Relaxed structures: Pm-3m ScAl3(100) on P42/mnm MgF2(100)

5 cells of ScAl3(100) on 6 of MgF2(100), with [02-1] along [001]; the film is strained by +0.6% and −0.5% in the plane and +0.2% along its normal. The learned potential PET-MAD placed the film on the substrate, for up to three pairs of terminations. DFT then relaxed up to 6 Å on each side of the interface, with the rest of the substrate held and the rest of the film rigid, and the same atoms of each slab alone.

The interface (45 Al, 96 F, 48 Mg and 15 Sc atoms), relaxed in r2SCAN+rVV10:
204
Lattice="9.08 0 0 0 9.1727 0 0 0 44.8" pbc="T T F"
F -0.001 1.638 7.053
F 3.026 1.638 7.053
F 6.052 1.638 7.053
F -0.001 6.224 7.053
F 3.026 6.224 7.053
F 6.052 6.224 7.053
Mg 1.513 2.237 8.035
Mg 4.539 2.237 8.035
Mg 7.566 2.237 8.035
Mg 1.513 6.823 8.035
Mg 4.539 6.823 8.035
Mg 7.566 6.823 8.035
F 0 3.308 8.882
F 3.026 3.308 8.882
F 6.053 3.308 8.882
F 0 7.894 8.882
F 3.026 7.894 8.882
F 6.053 7.894 8.882
F 1.513 0.953 9.495
F 4.539 0.953 9.495
F 7.566 0.953 9.495
F 1.513 5.539 9.495
F 4.539 5.539 9.495
F 7.566 5.539 9.495
Mg -0.001 0.003 10.373
Mg 3.026 0.003 10.373
Mg 6.053 0.003 10.373
Mg -0.001 4.589 10.373
Mg 3.026 4.589 10.373
Mg 6.053 4.589 10.373
F 1.513 3.659 11.261
F 4.54 3.659 11.261
F 7.566 3.659 11.261
F 1.513 8.246 11.261
F 4.54 8.246 11.261
F 7.566 8.246 11.261
F 0 1.375 11.782
F 3.027 1.375 11.782
F 6.053 1.375 11.782
F 0 5.961 11.782
F 3.027 5.961 11.782
F 6.053 5.961 11.782
Mg 1.513 2.293 12.683
Mg 4.54 2.293 12.683
Mg 7.567 2.293 12.683
Mg 1.513 6.88 12.683
Mg 4.54 6.88 12.683
Mg 7.567 6.88 12.683
F 0 3.198 13.588
F 3.027 3.198 13.588
F 6.053 3.198 13.588
F 0 7.784 13.588
F 3.027 7.784 13.588
F 6.053 7.784 13.588
F 1.513 0.905 14.071
F 4.54 0.905 14.071
F 7.567 0.905 14.071
F 1.513 5.491 14.071
F 4.54 5.491 14.071
F 7.567 5.491 14.071
Mg 0 0 14.976
Mg 3.027 0 14.976
Mg 6.053 0 14.976
Mg 0 4.586 14.976
Mg 3.027 4.586 14.976
Mg 6.053 4.586 14.976
F 1.513 3.682 15.881
F 4.54 3.682 15.881
F 7.567 3.682 15.881
F 1.513 8.268 15.881
F 4.54 8.268 15.881
F 7.567 8.268 15.881
F 0 1.388 16.364
F 3.027 1.388 16.364
F 6.053 1.388 16.364
F 0 5.975 16.364
F 3.027 5.975 16.364
F 6.053 5.975 16.364
Mg 1.513 2.293 17.269
Mg 4.54 2.293 17.269
Mg 7.567 2.293 17.269
Mg 1.513 6.88 17.269
Mg 4.54 6.88 17.269
Mg 7.567 6.88 17.269
F 0 3.198 18.174
F 3.027 3.198 18.174
F 6.053 3.198 18.174
F 0 7.784 18.174
F 3.027 7.784 18.174
F 6.053 7.784 18.174
F 1.513 0.905 18.657
F 4.54 0.905 18.657
F 7.567 0.905 18.657
F 1.513 5.491 18.657
F 4.54 5.491 18.657
F 7.567 5.491 18.657
Mg 0 0 19.562
Mg 3.027 0 19.562
Mg 6.053 0 19.562
Mg 0 4.586 19.562
Mg 3.027 4.586 19.562
Mg 6.053 4.586 19.562
F 1.503 3.661 20.433
F 4.544 3.672 20.445
F 7.577 3.675 20.457
F 4.525 8.249 20.462
F 7.568 8.235 20.482
F 1.522 8.255 20.473
F 3.007 1.373 20.952
F 6.084 1.39 20.967
F 9.064 1.371 20.995
F 3.033 5.949 21.018
F 6.062 5.941 21.006
F 9.066 5.94 21.015
Mg 1.495 2.29 21.845
Mg 4.556 2.305 21.84
Mg 7.593 2.35 21.893
Mg 1.504 6.89 21.879
Mg 4.546 6.886 21.884
Mg 7.551 6.839 21.969
F 2.992 3.252 22.626
F 6.085 3.246 22.74
F 0.007 7.831 22.746
F 6.005 7.863 22.717
F 0.068 3.277 22.795
F 3.022 7.794 22.864
F 4.464 0.889 23.16
F 1.545 5.56 23.313
F 1.428 0.989 23.367
F 7.522 1.039 23.367
F 4.677 5.6 23.384
F 7.595 5.482 23.501
Mg 3.167 4.582 23.982
Mg 6.003 0.037 24.134
Mg 2.915 0.053 24.211
Mg 8.938 9.13 24.201
Mg 0.11 4.603 24.342
Mg 6.131 4.344 24.405
F 4.471 3.428 24.766
F 7.414 8.123 24.844
F 7.829 3.376 25.092
F 1.365 8.362 25.16
F 1.851 4.181 25.305
F 4.478 0.09 25.384
Sc 8.053 2.839 27.212
Sc 2.594 4.58 27.331
Sc 0.908 8.262 27.296
Sc 4.495 0.92 27.379
Sc 6.312 6.484 27.418
Al 7.27 0.114 27.542
Al 1.721 1.807 27.519
Al 5.377 3.78 27.559
Al 8.985 5.574 27.564
Al 3.586 7.263 27.578
Al 2.655 0.021 29.437
Al 9.028 0.964 29.441
Al 6.322 1.895 29.441
Al 3.551 2.783 29.428
Al 0.818 3.68 29.416
Al 1.753 6.443 29.449
Al 8.134 7.401 29.444
Al 5.4 8.291 29.444
Al 7.204 4.618 29.451
Al 4.468 5.525 29.474
Al 7.212 0.051 31.527
Sc 4.481 0.952 31.497
Al 1.752 1.86 31.52
Sc 8.116 2.8 31.531
Al 5.385 3.708 31.526
Sc 2.655 4.606 31.516
Al 9.02 5.54 31.524
Sc 6.305 6.466 31.51
Al 3.575 7.369 31.529
Sc 0.85 8.284 31.523
Al 2.666 0.038 33.568
Al 9.02 0.952 33.567
Al 6.297 1.873 33.568
Al 3.572 2.786 33.567
Al 0.85 3.707 33.568
Al 7.204 4.621 33.567
Al 4.481 5.542 33.568
Al 1.756 6.455 33.567
Al 8.114 7.376 33.568
Al 5.388 8.29 33.567
Sc 4.479 0.954 35.596
Sc 8.111 2.788 35.596
Sc 2.663 4.623 35.596
Sc 6.294 6.457 35.596
Sc 0.847 8.292 35.596
Al 7.204 0.036 35.655
Al 1.756 1.871 35.655
Al 5.388 3.706 35.655
Al 9.02 5.54 35.655
Al 3.572 7.375 35.655
Al 2.664 0.04 37.697
Al 9.02 0.955 37.695
Al 6.296 1.874 37.697
Al 3.572 2.789 37.695
Al 0.848 3.709 37.697
Al 7.204 4.624 37.695
Al 4.48 5.543 37.697
Al 1.756 6.458 37.695
Al 8.112 7.378 37.697
Al 5.388 8.293 37.695

The strained slab of Pm-3m ScAl3(100) alone (45 Al and 15 Sc atoms), relaxed in r2SCAN+rVV10:
60
Lattice="9.08 0 0 0 9.1727 0 0 0 24" pbc="T T F"
Sc 4.475 0.976 6.834
Sc 8.107 2.81 6.834
Sc 2.659 4.645 6.834
Sc 6.291 6.479 6.834
Sc 0.843 8.314 6.834
Al 7.199 0.058 6.941
Al 1.751 1.893 6.941
Al 5.383 3.727 6.941
Al 9.015 5.562 6.941
Al 3.567 7.396 6.941
Al 2.659 0.058 8.887
Al 9.015 0.976 8.885
Al 6.291 1.893 8.887
Al 3.568 2.81 8.885
Al 0.844 3.727 8.887
Al 7.199 4.645 8.885
Al 4.476 5.562 8.887
Al 1.752 6.479 8.885
Al 8.108 7.396 8.887
Al 5.383 8.314 8.885
Al 7.199 0.058 10.967
Sc 4.476 0.976 10.959
Al 1.751 1.893 10.967
Sc 8.108 2.81 10.959
Al 5.383 3.727 10.967
Sc 2.66 4.644 10.959
Al 9.015 5.562 10.967
Sc 6.292 6.479 10.959
Al 3.567 7.396 10.967
Sc 0.844 8.314 10.959
Al 2.66 0.06 13.008
Al 9.015 0.974 13.007
Al 6.292 1.895 13.008
Al 3.567 2.808 13.007
Al 0.844 3.729 13.008
Al 7.199 4.643 13.007
Al 4.476 5.564 13.008
Al 1.751 6.477 13.007
Al 8.108 7.398 13.008
Al 5.383 8.312 13.007
Sc 4.473 0.976 15.036
Sc 8.105 2.81 15.036
Sc 2.657 4.645 15.036
Sc 6.289 6.479 15.036
Sc 0.841 8.314 15.036
Al 7.198 0.059 15.095
Al 1.75 1.893 15.095
Al 5.382 3.728 15.095
Al 9.014 5.562 15.095
Al 3.566 7.397 15.095
Al 2.659 0.062 17.136
Al 9.015 0.977 17.135
Al 6.291 1.896 17.136
Al 3.567 2.811 17.135
Al 0.843 3.731 17.136
Al 7.199 4.646 17.135
Al 4.475 5.565 17.136
Al 1.751 6.481 17.135
Al 8.107 7.4 17.136
Al 5.383 8.315 17.135

The interface (45 Al, 96 F, 48 Mg and 15 Sc atoms), relaxed in r2SCAN+rVV10:
204
Lattice="9.08 0 0 0 9.1727 0 0 0 43.2" pbc="T T F"
F -0.001 1.638 6.554
F 3.026 1.638 6.554
F 6.052 1.638 6.554
F -0.001 6.224 6.554
F 3.026 6.224 6.554
F 6.052 6.224 6.554
Mg 1.513 2.237 7.536
Mg 4.539 2.237 7.536
Mg 7.566 2.237 7.536
Mg 1.513 6.823 7.536
Mg 4.539 6.823 7.536
Mg 7.566 6.823 7.536
F 0 3.308 8.383
F 3.026 3.308 8.383
F 6.053 3.308 8.383
F 0 7.894 8.383
F 3.026 7.894 8.383
F 6.053 7.894 8.383
F 1.513 0.953 8.995
F 4.539 0.953 8.995
F 7.566 0.953 8.995
F 1.513 5.539 8.995
F 4.539 5.539 8.995
F 7.566 5.539 8.995
Mg -0.001 0.003 9.873
Mg 3.026 0.003 9.873
Mg 6.053 0.003 9.873
Mg -0.001 4.589 9.873
Mg 3.026 4.589 9.873
Mg 6.053 4.589 9.873
F 1.513 3.659 10.762
F 4.54 3.659 10.762
F 7.566 3.659 10.762
F 1.513 8.246 10.762
F 4.54 8.246 10.762
F 7.566 8.246 10.762
F 0 1.375 11.283
F 3.027 1.375 11.283
F 6.053 1.375 11.283
F 0 5.961 11.283
F 3.027 5.961 11.283
F 6.053 5.961 11.283
Mg 1.513 2.293 12.183
Mg 4.54 2.293 12.183
Mg 7.567 2.293 12.183
Mg 1.513 6.88 12.183
Mg 4.54 6.88 12.183
Mg 7.567 6.88 12.183
F 0 3.198 13.088
F 3.027 3.198 13.088
F 6.053 3.198 13.088
F 0 7.784 13.088
F 3.027 7.784 13.088
F 6.053 7.784 13.088
F 1.513 0.905 13.572
F 4.54 0.905 13.572
F 7.567 0.905 13.572
F 1.513 5.491 13.572
F 4.54 5.491 13.572
F 7.567 5.491 13.572
Mg 0 0 14.476
Mg 3.027 0 14.476
Mg 6.053 0 14.476
Mg 0 4.586 14.476
Mg 3.027 4.586 14.476
Mg 6.053 4.586 14.476
F 1.513 3.682 15.381
F 4.54 3.682 15.381
F 7.567 3.682 15.381
F 1.513 8.268 15.381
F 4.54 8.268 15.381
F 7.567 8.268 15.381
F 0 1.388 15.865
F 3.027 1.388 15.865
F 6.053 1.388 15.865
F 0 5.975 15.865
F 3.027 5.975 15.865
F 6.053 5.975 15.865
Mg 1.513 2.293 16.77
Mg 4.54 2.293 16.77
Mg 7.567 2.293 16.77
Mg 1.513 6.88 16.77
Mg 4.54 6.88 16.77
Mg 7.567 6.88 16.77
F 0 3.198 17.674
F 3.027 3.198 17.674
F 6.053 3.198 17.674
F 0 7.784 17.674
F 3.027 7.784 17.674
F 6.053 7.784 17.674
F 1.513 0.905 18.158
F 4.54 0.905 18.158
F 7.567 0.905 18.158
F 1.513 5.491 18.158
F 4.54 5.491 18.158
F 7.567 5.491 18.158
Mg 0 0 19.063
Mg 3.027 0 19.063
Mg 6.053 0 19.063
Mg 0 4.586 19.063
Mg 3.027 4.586 19.063
Mg 6.053 4.586 19.063
F 4.546 8.273 19.949
F 1.519 3.679 19.998
F 4.532 3.663 19.973
F 7.562 3.656 19.97
F 1.513 8.255 19.954
F 7.571 8.266 19.96
F 0.015 1.371 20.489
F 3.01 1.371 20.501
F 6.064 1.365 20.467
F 0.006 5.977 20.465
F 3.026 5.988 20.451
F 6.052 5.968 20.478
Mg 7.568 2.241 21.399
Mg 1.492 2.31 21.436
Mg 4.536 2.256 21.366
Mg 1.537 6.891 21.377
Mg 4.539 6.931 21.355
Mg 7.59 6.912 21.364
F 6.025 3.2 22.235
F 3.05 7.873 22.233
F 3.052 3.192 22.346
F 9.005 3.248 22.272
F 0.051 7.799 22.279
F 6.082 7.802 22.262
F 4.392 5.548 22.727
F 7.675 0.833 22.843
F 1.57 0.929 22.843
F 4.713 0.894 22.8
F 1.423 5.499 22.804
F 7.5 5.522 22.756
Mg 5.92 4.651 23.47
Mg 3.199 0.093 23.677
Mg 8.953 4.626 23.746
Mg 2.845 4.57 23.751
Mg 0.135 9.071 23.79
Mg 6.236 9.074 23.814
F 1.251 3.426 24.463
F 7.665 7.623 24.508
F 4.691 8.025 24.526
F 7.259 3.765 24.564
F 1.837 8.231 24.579
F 4.513 4.185 24.745
Al 7.987 6.76 26.234
Al 6.027 1.227 26.43
Al 3.362 1.862 26.379
Al 0.845 3.005 26.375
Al 1.486 5.793 26.449
Al 4.882 7.694 26.415
Al 8.687 0.547 26.469
Al 7.226 3.971 26.453
Al 4.096 4.997 26.464
Al 2.16 8.542 26.477
Al 5.128 3.028 28.319
Al 6.913 8.606 28.344
Sc 6.056 5.823 28.38
Al 1.488 1.212 28.49
Sc 2.437 3.934 28.544
Al 8.821 4.907 28.481
Al 3.251 6.715 28.5
Sc 0.524 7.65 28.537
Sc 4.188 0.257 28.586
Sc 7.861 2.194 28.562
Al 8.735 0.309 30.545
Al 6.029 1.224 30.53
Al 3.319 2.135 30.547
Al 6.928 3.993 30.516
Al 4.234 4.889 30.516
Al 7.827 6.723 30.518
Al 5.129 7.623 30.518
Al 0.595 3.067 30.551
Al 1.492 5.804 30.553
Al 2.375 8.55 30.555
Sc 4.213 0.305 32.574
Al 1.489 1.221 32.58
Sc 7.845 2.139 32.574
Al 5.121 3.056 32.58
Sc 2.396 3.974 32.574
Al 8.753 4.89 32.58
Sc 6.028 5.808 32.574
Al 3.305 6.725 32.58
Sc 0.581 7.643 32.574
Al 6.937 8.559 32.58
Al 8.754 0.308 34.647
Al 6.029 1.228 34.647
Al 3.306 2.142 34.647
Al 0.581 3.062 34.647
Al 6.938 3.977 34.647
Al 4.213 4.896 34.647
Al 1.49 5.811 34.647
Al 7.845 6.731 34.647
Al 5.122 7.646 34.647
Al 2.397 8.566 34.647
Sc 4.212 0.307 36.656
Al 1.49 1.226 36.678
Sc 7.844 2.142 36.656
Al 5.122 3.061 36.678
Sc 2.396 3.976 36.656
Al 8.754 4.895 36.678
Sc 6.028 5.811 36.656
Al 3.306 6.73 36.678
Sc 0.58 7.646 36.656
Al 6.938 8.564 36.678

The strained slab of Pm-3m ScAl3(100) alone (45 Al and 15 Sc atoms), relaxed in r2SCAN+rVV10:
60
Lattice="9.08 0 0 0 9.1727 0 0 0 24" pbc="T T F"
Al 8.782 0.339 6.845
Al 6.058 1.257 6.842
Al 3.334 2.174 6.845
Al 0.61 3.091 6.842
Al 6.966 4.008 6.845
Al 4.242 4.926 6.842
Al 1.518 5.843 6.845
Al 7.873 6.76 6.842
Al 5.15 7.677 6.845
Al 2.425 8.595 6.842
Al 1.518 1.256 8.9
Al 5.15 3.091 8.9
Al 8.782 4.926 8.9
Al 3.334 6.76 8.9
Al 6.966 8.595 8.9
Sc 4.242 0.339 8.975
Sc 7.874 2.174 8.975
Sc 2.426 4.008 8.975
Sc 6.058 5.843 8.975
Sc 0.61 7.677 8.975
Al 8.783 0.339 10.991
Al 6.059 1.256 10.992
Al 3.334 2.174 10.991
Al 0.611 3.091 10.992
Al 6.966 4.008 10.991
Al 4.242 4.925 10.992
Al 1.518 5.843 10.991
Al 7.875 6.76 10.992
Al 5.151 7.677 10.991
Al 2.426 8.595 10.992
Sc 4.243 0.339 13.032
Al 1.52 1.256 13.038
Sc 7.875 2.174 13.032
Al 5.152 3.09 13.038
Sc 2.427 4.008 13.032
Al 8.784 4.925 13.038
Sc 6.059 5.843 13.032
Al 3.336 6.759 13.038
Sc 0.611 7.677 13.032
Al 6.968 8.594 13.038
Al 8.785 0.342 15.106
Al 6.06 1.262 15.105
Al 3.337 2.177 15.106
Al 0.612 3.096 15.105
Al 6.969 4.011 15.106
Al 4.244 4.931 15.105
Al 1.521 5.846 15.106
Al 7.876 6.765 15.105
Al 5.153 7.68 15.106
Al 2.428 8.6 15.105
Sc 4.243 0.342 17.114
Al 1.52 1.26 17.136
Sc 7.875 2.176 17.114
Al 5.152 3.095 17.136
Sc 2.427 4.011 17.114
Al 8.784 4.93 17.136
Sc 6.059 5.845 17.114
Al 3.336 6.764 17.136
Sc 0.611 7.68 17.114
Al 6.968 8.599 17.136
